Relaxed structures from a DFT study of Al on Ga's site at the threading edge (a-type) dislocation in GaN (P63mc)

They can include metastable forms and reference structures, such as a clean host or a free molecule. Learned potentials proposed many of the starting structures, and made any amorphous part.

The host alone in the perfect supercell (336 Ga and 336 N atoms), relaxed in r2SCAN:
672
Lattice="17.5099 -19.2996 0 20.6935 19.2996 0 0 0 10.3674" pbc="T T T"
N 17.51 -17.462 1.949
N 15.918 -14.704 1.949
N 19.102 -14.704 1.949
N 22.285 -14.704 1.949
N 11.143 -11.947 1.949
N 14.326 -11.947 1.949
N 17.51 -11.947 1.949
N 20.694 -11.947 1.949
N 23.877 -11.947 1.949
N 9.551 -9.19 1.949
N 12.735 -9.19 1.949
N 15.918 -9.19 1.949
N 19.102 -9.19 1.949
N 22.285 -9.19 1.949
N 25.469 -9.19 1.949
N 7.959 -6.433 1.949
N 11.143 -6.433 1.949
N 14.326 -6.433 1.949
N 17.51 -6.433 1.949
N 20.694 -6.433 1.949
N 23.877 -6.433 1.949
N 27.061 -6.433 1.949
N 30.244 -6.433 1.949
N 6.367 -3.676 1.949
N 9.551 -3.676 1.949
N 12.734 -3.676 1.949
N 15.918 -3.676 1.949
N 19.102 -3.676 1.949
N 22.285 -3.676 1.949
N 25.469 -3.676 1.949
N 28.652 -3.676 1.949
N 31.836 -3.676 1.949
N 1.592 -0.919 1.949
N 4.775 -0.919 1.949
N 7.959 -0.919 1.949
N 11.143 -0.919 1.949
N 14.326 -0.919 1.949
N 17.51 -0.919 1.949
N 20.694 -0.919 1.949
N 23.877 -0.919 1.949
N 27.061 -0.919 1.949
N 30.244 -0.919 1.949
N 33.428 -0.919 1.949
N 36.612 -0.919 1.949
N 3.184 1.838 1.949
N 6.367 1.838 1.949
N 9.551 1.838 1.949
N 12.734 1.838 1.949
N 15.918 1.838 1.949
N 19.102 1.838 1.949
N 22.285 1.838 1.949
N 25.469 1.838 1.949
N 28.652 1.838 1.949
N 31.836 1.838 1.949
N 35.02 1.838 1.949
N 7.959 4.595 1.949
N 11.143 4.595 1.949
N 14.326 4.595 1.949
N 17.51 4.595 1.949
N 20.694 4.595 1.949
N 23.877 4.595 1.949
N 27.061 4.595 1.949
N 30.244 4.595 1.949
N 33.428 4.595 1.949
N 9.551 7.352 1.949
N 12.734 7.352 1.949
N 15.918 7.352 1.949
N 19.102 7.352 1.949
N 22.285 7.352 1.949
N 25.469 7.352 1.949
N 28.652 7.352 1.949
N 11.143 10.109 1.949
N 14.326 10.109 1.949
N 17.51 10.109 1.949
N 20.694 10.109 1.949
N 23.877 10.109 1.949
N 27.061 10.109 1.949
N 15.918 12.866 1.949
N 19.102 12.866 1.949
N 22.285 12.866 1.949
N 25.469 12.866 1.949
N 17.51 15.623 1.949
N 20.694 15.623 1.949
N 23.877 15.623 1.949
Ga 14.326 -15.624 2.587
Ga 17.51 -15.623 2.587
Ga 20.694 -15.623 2.587
Ga 12.734 -12.866 2.587
Ga 15.918 -12.866 2.587
Ga 19.102 -12.866 2.587
Ga 22.285 -12.866 2.587
Ga 11.143 -10.109 2.587
Ga 14.326 -10.109 2.587
Ga 17.51 -10.109 2.587
Ga 20.694 -10.109 2.587
Ga 23.877 -10.109 2.587
Ga 27.061 -10.109 2.587
Ga 9.551 -7.352 2.587
Ga 12.734 -7.352 2.587
Ga 15.918 -7.352 2.587
Ga 19.102 -7.352 2.587
Ga 22.285 -7.352 2.587
Ga 25.469 -7.352 2.587
Ga 28.652 -7.352 2.587
Ga 4.775 -4.595 2.587
Ga 7.959 -4.595 2.587
Ga 11.143 -4.595 2.587
Ga 14.326 -4.595 2.587
Ga 17.51 -4.595 2.587
Ga 20.694 -4.595 2.587
Ga 23.877 -4.595 2.587
Ga 27.061 -4.595 2.587
Ga 30.244 -4.595 2.587
Ga 3.184 -1.838 2.587
Ga 6.367 -1.838 2.587
Ga 9.551 -1.838 2.587
Ga 12.734 -1.838 2.587
Ga 15.918 -1.838 2.587
Ga 19.102 -1.838 2.587
Ga 22.285 -1.838 2.587
Ga 25.469 -1.838 2.587
Ga 28.652 -1.838 2.587
Ga 31.836 -1.838 2.587
Ga 35.02 -1.838 2.587
Ga 1.592 0.919 2.587
Ga 4.775 0.919 2.587
Ga 7.959 0.919 2.587
Ga 11.143 0.919 2.587
Ga 14.326 0.919 2.587
Ga 17.51 0.919 2.587
Ga 20.694 0.919 2.587
Ga 23.877 0.919 2.587
Ga 27.061 0.919 2.587
Ga 30.244 0.919 2.587
Ga 33.428 0.919 2.587
Ga 36.612 0.919 2.587
Ga 6.367 3.676 2.587
Ga 9.551 3.676 2.587
Ga 12.734 3.676 2.587
Ga 15.918 3.676 2.587
Ga 19.102 3.676 2.587
Ga 22.285 3.676 2.587
Ga 25.469 3.676 2.587
Ga 28.652 3.676 2.587
Ga 31.836 3.676 2.587
Ga 7.959 6.433 2.587
Ga 11.143 6.433 2.587
Ga 14.326 6.433 2.587
Ga 17.51 6.433 2.587
Ga 20.694 6.433 2.587
Ga 23.877 6.433 2.587
Ga 27.061 6.433 2.587
Ga 30.244 6.433 2.587
Ga 12.734 9.19 2.587
Ga 15.918 9.19 2.587
Ga 19.102 9.19 2.587
Ga 22.285 9.19 2.587
Ga 25.469 9.19 2.587
Ga 28.652 9.19 2.587
Ga 14.326 11.947 2.587
Ga 17.51 11.947 2.587
Ga 20.694 11.947 2.587
Ga 23.877 11.947 2.587
Ga 27.061 11.947 2.587
Ga 15.918 14.704 2.587
Ga 19.102 14.704 2.587
Ga 22.285 14.704 2.587
Ga 20.694 17.462 2.587
N 14.326 -15.624 4.54
N 17.51 -15.623 4.54
N 20.694 -15.623 4.54
N 12.734 -12.866 4.54
N 15.918 -12.866 4.54
N 19.102 -12.866 4.54
N 22.285 -12.866 4.54
N 11.143 -10.109 4.54
N 14.326 -10.109 4.54
N 17.51 -10.109 4.54
N 20.694 -10.109 4.54
N 23.877 -10.109 4.54
N 27.061 -10.109 4.54
N 9.551 -7.352 4.54
N 12.734 -7.352 4.54
N 15.918 -7.352 4.54
N 19.102 -7.352 4.54
N 22.285 -7.352 4.54
N 25.469 -7.352 4.54
N 28.652 -7.352 4.54
N 4.775 -4.595 4.54
N 7.959 -4.595 4.54
N 11.143 -4.595 4.54
N 14.326 -4.595 4.54
N 17.51 -4.595 4.54
N 20.694 -4.595 4.54
N 23.877 -4.595 4.54
N 27.061 -4.595 4.54
N 30.244 -4.595 4.54
N 3.184 -1.838 4.54
N 6.367 -1.838 4.54
N 9.551 -1.838 4.54
N 12.734 -1.838 4.54
N 15.918 -1.838 4.54
N 19.102 -1.838 4.54
N 22.285 -1.838 4.54
N 25.469 -1.838 4.54
N 28.652 -1.838 4.54
N 31.836 -1.838 4.54
N 35.02 -1.838 4.54
N 1.592 0.919 4.54
N 4.775 0.919 4.54
N 7.959 0.919 4.54
N 11.143 0.919 4.54
N 14.326 0.919 4.54
N 17.51 0.919 4.54
N 20.694 0.919 4.54
N 23.877 0.919 4.54
N 27.061 0.919 4.54
N 30.244 0.919 4.54
N 33.428 0.919 4.54
N 36.612 0.919 4.54
N 6.367 3.676 4.54
N 9.551 3.676 4.54
N 12.734 3.676 4.54
N 15.918 3.676 4.54
N 19.102 3.676 4.54
N 22.285 3.676 4.54
N 25.469 3.676 4.54
N 28.652 3.676 4.54
N 31.836 3.676 4.54
N 7.959 6.433 4.54
N 11.143 6.433 4.54
N 14.326 6.433 4.54
N 17.51 6.433 4.54
N 20.694 6.433 4.54
N 23.877 6.433 4.54
N 27.061 6.433 4.54
N 30.244 6.433 4.54
N 12.734 9.19 4.54
N 15.918 9.19 4.54
N 19.102 9.19 4.54
N 22.285 9.19 4.54
N 25.469 9.19 4.54
N 28.652 9.19 4.54
N 14.326 11.947 4.54
N 17.51 11.947 4.54
N 20.694 11.947 4.54
N 23.877 11.947 4.54
N 27.061 11.947 4.54
N 15.918 14.704 4.54
N 19.102 14.704 4.54
N 22.285 14.704 4.54
N 20.694 17.462 4.54
Ga 17.51 -17.462 5.179
Ga 15.918 -14.704 5.179
Ga 19.102 -14.704 5.179
Ga 22.285 -14.704 5.179
Ga 11.143 -11.947 5.179
Ga 14.326 -11.947 5.179
Ga 17.51 -11.947 5.179
Ga 20.694 -11.947 5.179
Ga 23.877 -11.947 5.179
Ga 9.551 -9.19 5.179
Ga 12.735 -9.19 5.179
Ga 15.918 -9.19 5.179
Ga 19.102 -9.19 5.179
Ga 22.285 -9.19 5.179
Ga 25.469 -9.19 5.179
Ga 7.959 -6.433 5.179
Ga 11.143 -6.433 5.179
Ga 14.326 -6.433 5.179
Ga 17.51 -6.433 5.179
Ga 20.694 -6.433 5.179
Ga 23.877 -6.433 5.179
Ga 27.061 -6.433 5.179
Ga 30.244 -6.433 5.179
Ga 6.367 -3.676 5.179
Ga 9.551 -3.676 5.179
Ga 12.734 -3.676 5.179
Ga 15.918 -3.676 5.179
Ga 19.102 -3.676 5.179
Ga 22.285 -3.676 5.179
Ga 25.469 -3.676 5.179
Ga 28.652 -3.676 5.179
Ga 31.836 -3.676 5.179
Ga 1.592 -0.919 5.179
Ga 4.775 -0.919 5.179
Ga 7.959 -0.919 5.179
Ga 11.143 -0.919 5.179
Ga 14.326 -0.919 5.179
Ga 17.51 -0.919 5.179
Ga 20.694 -0.919 5.179
Ga 23.877 -0.919 5.179
Ga 27.061 -0.919 5.179
Ga 30.244 -0.919 5.179
Ga 33.428 -0.919 5.179
Ga 36.612 -0.919 5.179
Ga 3.184 1.838 5.179
Ga 6.367 1.838 5.179
Ga 9.551 1.838 5.179
Ga 12.734 1.838 5.179
Ga 15.918 1.838 5.179
Ga 19.102 1.838 5.179
Ga 22.285 1.838 5.179
Ga 25.469 1.838 5.179
Ga 28.652 1.838 5.179
Ga 31.836 1.838 5.179
Ga 35.02 1.838 5.179
Ga 7.959 4.595 5.179
Ga 11.143 4.595 5.179
Ga 14.326 4.595 5.179
Ga 17.51 4.595 5.179
Ga 20.694 4.595 5.179
Ga 23.877 4.595 5.179
Ga 27.061 4.595 5.179
Ga 30.244 4.595 5.179
Ga 33.428 4.595 5.179
Ga 9.551 7.352 5.179
Ga 12.734 7.352 5.179
Ga 15.918 7.352 5.179
Ga 19.102 7.352 5.179
Ga 22.285 7.352 5.179
Ga 25.469 7.352 5.179
Ga 28.652 7.352 5.179
Ga 11.143 10.109 5.179
Ga 14.326 10.109 5.179
Ga 17.51 10.109 5.179
Ga 20.694 10.109 5.179
Ga 23.877 10.109 5.179
Ga 27.061 10.109 5.179
Ga 15.918 12.866 5.179
Ga 19.102 12.866 5.179
Ga 22.285 12.866 5.179
Ga 25.469 12.866 5.179
Ga 17.51 15.623 5.179
Ga 20.694 15.623 5.179
Ga 23.877 15.623 5.179
N 17.51 -17.462 7.132
N 15.918 -14.704 7.132
N 19.102 -14.704 7.132
N 22.285 -14.704 7.132
N 11.143 -11.947 7.132
N 14.326 -11.947 7.132
N 17.51 -11.947 7.132
N 20.694 -11.947 7.132
N 23.877 -11.947 7.132
N 9.551 -9.19 7.132
N 12.735 -9.19 7.132
N 15.918 -9.19 7.132
N 19.102 -9.19 7.132
N 22.285 -9.19 7.132
N 25.469 -9.19 7.132
N 7.959 -6.433 7.132
N 11.143 -6.433 7.132
N 14.326 -6.433 7.132
N 17.51 -6.433 7.132
N 20.694 -6.433 7.132
N 23.877 -6.433 7.132
N 27.061 -6.433 7.132
N 30.244 -6.433 7.132
N 6.367 -3.676 7.132
N 9.551 -3.676 7.132
N 12.734 -3.676 7.132
N 15.918 -3.676 7.132
N 19.102 -3.676 7.132
N 22.285 -3.676 7.132
N 25.469 -3.676 7.132
N 28.652 -3.676 7.132
N 31.836 -3.676 7.132
N 1.592 -0.919 7.132
N 4.775 -0.919 7.132
N 7.959 -0.919 7.132
N 11.143 -0.919 7.132
N 14.326 -0.919 7.132
N 17.51 -0.919 7.132
N 20.694 -0.919 7.132
N 23.877 -0.919 7.132
N 27.061 -0.919 7.132
N 30.244 -0.919 7.132
N 33.428 -0.919 7.132
N 36.612 -0.919 7.132
N 3.184 1.838 7.132
N 6.367 1.838 7.132
N 9.551 1.838 7.132
N 12.734 1.838 7.132
N 15.918 1.838 7.132
N 19.102 1.838 7.132
N 22.285 1.838 7.132
N 25.469 1.838 7.132
N 28.652 1.838 7.132
N 31.836 1.838 7.132
N 35.02 1.838 7.132
N 7.959 4.595 7.132
N 11.143 4.595 7.132
N 14.326 4.595 7.132
N 17.51 4.595 7.132
N 20.694 4.595 7.132
N 23.877 4.595 7.132
N 27.061 4.595 7.132
N 30.244 4.595 7.132
N 33.428 4.595 7.132
N 9.551 7.352 7.132
N 12.734 7.352 7.132
N 15.918 7.352 7.132
N 19.102 7.352 7.132
N 22.285 7.352 7.132
N 25.469 7.352 7.132
N 28.652 7.352 7.132
N 11.143 10.109 7.132
N 14.326 10.109 7.132
N 17.51 10.109 7.132
N 20.694 10.109 7.132
N 23.877 10.109 7.132
N 27.061 10.109 7.132
N 15.918 12.866 7.132
N 19.102 12.866 7.132
N 22.285 12.866 7.132
N 25.469 12.866 7.132
N 17.51 15.623 7.132
N 20.694 15.623 7.132
N 23.877 15.623 7.132
Ga 14.326 -15.624 7.771
Ga 17.51 -15.623 7.771
Ga 20.694 -15.623 7.771
Ga 12.734 -12.866 7.771
Ga 15.918 -12.866 7.771
Ga 19.102 -12.866 7.771
Ga 22.285 -12.866 7.771
Ga 11.143 -10.109 7.771
Ga 14.326 -10.109 7.771
Ga 17.51 -10.109 7.771
Ga 20.694 -10.109 7.771
Ga 23.877 -10.109 7.771
Ga 27.061 -10.109 7.771
Ga 9.551 -7.352 7.771
Ga 12.734 -7.352 7.771
Ga 15.918 -7.352 7.771
Ga 19.102 -7.352 7.771
Ga 22.285 -7.352 7.771
Ga 25.469 -7.352 7.771
Ga 28.652 -7.352 7.771
Ga 4.775 -4.595 7.771
Ga 7.959 -4.595 7.771
Ga 11.143 -4.595 7.771
Ga 14.326 -4.595 7.771
Ga 17.51 -4.595 7.771
Ga 20.694 -4.595 7.771
Ga 23.877 -4.595 7.771
Ga 27.061 -4.595 7.771
Ga 30.244 -4.595 7.771
Ga 3.184 -1.838 7.771
Ga 6.367 -1.838 7.771
Ga 9.551 -1.838 7.771
Ga 12.734 -1.838 7.771
Ga 15.918 -1.838 7.771
Ga 19.102 -1.838 7.771
Ga 22.285 -1.838 7.771
Ga 25.469 -1.838 7.771
Ga 28.652 -1.838 7.771
Ga 31.836 -1.838 7.771
Ga 35.02 -1.838 7.771
Ga 1.592 0.919 7.771
Ga 4.775 0.919 7.771
Ga 7.959 0.919 7.771
Ga 11.143 0.919 7.771
Ga 14.326 0.919 7.771
Ga 17.51 0.919 7.771
Ga 20.694 0.919 7.771
Ga 23.877 0.919 7.771
Ga 27.061 0.919 7.771
Ga 30.244 0.919 7.771
Ga 33.428 0.919 7.771
Ga 36.612 0.919 7.771
Ga 6.367 3.676 7.771
Ga 9.551 3.676 7.771
Ga 12.734 3.676 7.771
Ga 15.918 3.676 7.771
Ga 19.102 3.676 7.771
Ga 22.285 3.676 7.771
Ga 25.469 3.676 7.771
Ga 28.652 3.676 7.771
Ga 31.836 3.676 7.771
Ga 7.959 6.433 7.771
Ga 11.143 6.433 7.771
Ga 14.326 6.433 7.771
Ga 17.51 6.433 7.771
Ga 20.694 6.433 7.771
Ga 23.877 6.433 7.771
Ga 27.061 6.433 7.771
Ga 30.244 6.433 7.771
Ga 12.734 9.19 7.771
Ga 15.918 9.19 7.771
Ga 19.102 9.19 7.771
Ga 22.285 9.19 7.771
Ga 25.469 9.19 7.771
Ga 28.652 9.19 7.771
Ga 14.326 11.947 7.771
Ga 17.51 11.947 7.771
Ga 20.694 11.947 7.771
Ga 23.877 11.947 7.771
Ga 27.061 11.947 7.771
Ga 15.918 14.704 7.771
Ga 19.102 14.704 7.771
Ga 22.285 14.704 7.771
Ga 20.694 17.462 7.771
N 14.326 -15.624 9.724
N 17.51 -15.623 9.724
N 20.694 -15.623 9.724
N 12.734 -12.866 9.724
N 15.918 -12.866 9.724
N 19.102 -12.866 9.724
N 22.285 -12.866 9.724
N 11.143 -10.109 9.724
N 14.326 -10.109 9.724
N 17.51 -10.109 9.724
N 20.694 -10.109 9.724
N 23.877 -10.109 9.724
N 27.061 -10.109 9.724
N 9.551 -7.352 9.724
N 12.734 -7.352 9.724
N 15.918 -7.352 9.724
N 19.102 -7.352 9.724
N 22.285 -7.352 9.724
N 25.469 -7.352 9.724
N 28.652 -7.352 9.724
N 4.775 -4.595 9.724
N 7.959 -4.595 9.724
N 11.143 -4.595 9.724
N 14.326 -4.595 9.724
N 17.51 -4.595 9.724
N 20.694 -4.595 9.724
N 23.877 -4.595 9.724
N 27.061 -4.595 9.724
N 30.244 -4.595 9.724
N 3.184 -1.838 9.724
N 6.367 -1.838 9.724
N 9.551 -1.838 9.724
N 12.734 -1.838 9.724
N 15.918 -1.838 9.724
N 19.102 -1.838 9.724
N 22.285 -1.838 9.724
N 25.469 -1.838 9.724
N 28.652 -1.838 9.724
N 31.836 -1.838 9.724
N 35.02 -1.838 9.724
N 1.592 0.919 9.724
N 4.775 0.919 9.724
N 7.959 0.919 9.724
N 11.143 0.919 9.724
N 14.326 0.919 9.724
N 17.51 0.919 9.724
N 20.694 0.919 9.724
N 23.877 0.919 9.724
N 27.061 0.919 9.724
N 30.244 0.919 9.724
N 33.428 0.919 9.724
N 36.612 0.919 9.724
N 6.367 3.676 9.724
N 9.551 3.676 9.724
N 12.734 3.676 9.724
N 15.918 3.676 9.724
N 19.102 3.676 9.724
N 22.285 3.676 9.724
N 25.469 3.676 9.724
N 28.652 3.676 9.724
N 31.836 3.676 9.724
N 7.959 6.433 9.724
N 11.143 6.433 9.724
N 14.326 6.433 9.724
N 17.51 6.433 9.724
N 20.694 6.433 9.724
N 23.877 6.433 9.724
N 27.061 6.433 9.724
N 30.244 6.433 9.724
N 12.734 9.19 9.724
N 15.918 9.19 9.724
N 19.102 9.19 9.724
N 22.285 9.19 9.724
N 25.469 9.19 9.724
N 28.652 9.19 9.724
N 14.326 11.947 9.724
N 17.51 11.947 9.724
N 20.694 11.947 9.724
N 23.877 11.947 9.724
N 27.061 11.947 9.724
N 15.918 14.704 9.724
N 19.102 14.704 9.724
N 22.285 14.704 9.724
N 20.694 17.462 9.724
Ga 17.51 -17.462 10.363
Ga 15.918 -14.704 10.363
Ga 19.102 -14.704 10.363
Ga 22.285 -14.704 10.363
Ga 11.143 -11.947 10.363
Ga 14.326 -11.947 10.363
Ga 17.51 -11.947 10.363
Ga 20.694 -11.947 10.363
Ga 23.877 -11.947 10.363
Ga 9.551 -9.19 10.363
Ga 12.735 -9.19 10.363
Ga 15.918 -9.19 10.363
Ga 19.102 -9.19 10.363
Ga 22.285 -9.19 10.363
Ga 25.469 -9.19 10.363
Ga 7.959 -6.433 10.363
Ga 11.143 -6.433 10.363
Ga 14.326 -6.433 10.363
Ga 17.51 -6.433 10.363
Ga 20.694 -6.433 10.363
Ga 23.877 -6.433 10.363
Ga 27.061 -6.433 10.363
Ga 30.244 -6.433 10.363
Ga 6.367 -3.676 10.363
Ga 9.551 -3.676 10.363
Ga 12.734 -3.676 10.363
Ga 15.918 -3.676 10.363
Ga 19.102 -3.676 10.363
Ga 22.285 -3.676 10.363
Ga 25.469 -3.676 10.363
Ga 28.652 -3.676 10.363
Ga 31.836 -3.676 10.363
Ga 1.592 -0.919 10.363
Ga 4.775 -0.919 10.363
Ga 7.959 -0.919 10.363
Ga 11.143 -0.919 10.363
Ga 14.326 -0.919 10.363
Ga 17.51 -0.919 10.363
Ga 20.694 -0.919 10.363
Ga 23.877 -0.919 10.363
Ga 27.061 -0.919 10.363
Ga 30.244 -0.919 10.363
Ga 33.428 -0.919 10.363
Ga 36.612 -0.919 10.363
Ga 3.184 1.838 10.363
Ga 6.367 1.838 10.363
Ga 9.551 1.838 10.363
Ga 12.734 1.838 10.363
Ga 15.918 1.838 10.363
Ga 19.102 1.838 10.363
Ga 22.285 1.838 10.363
Ga 25.469 1.838 10.363
Ga 28.652 1.838 10.363
Ga 31.836 1.838 10.363
Ga 35.02 1.838 10.363
Ga 7.959 4.595 10.363
Ga 11.143 4.595 10.363
Ga 14.326 4.595 10.363
Ga 17.51 4.595 10.363
Ga 20.694 4.595 10.363
Ga 23.877 4.595 10.363
Ga 27.061 4.595 10.363
Ga 30.244 4.595 10.363
Ga 33.428 4.595 10.363
Ga 9.551 7.352 10.363
Ga 12.734 7.352 10.363
Ga 15.918 7.352 10.363
Ga 19.102 7.352 10.363
Ga 22.285 7.352 10.363
Ga 25.469 7.352 10.363
Ga 28.652 7.352 10.363
Ga 11.143 10.109 10.363
Ga 14.326 10.109 10.363
Ga 17.51 10.109 10.363
Ga 20.694 10.109 10.363
Ga 23.877 10.109 10.363
Ga 27.061 10.109 10.363
Ga 15.918 12.866 10.363
Ga 19.102 12.866 10.363
Ga 22.285 12.866 10.363
Ga 25.469 12.866 10.363
Ga 17.51 15.623 10.363
Ga 20.694 15.623 10.363
Ga 23.877 15.623 10.363
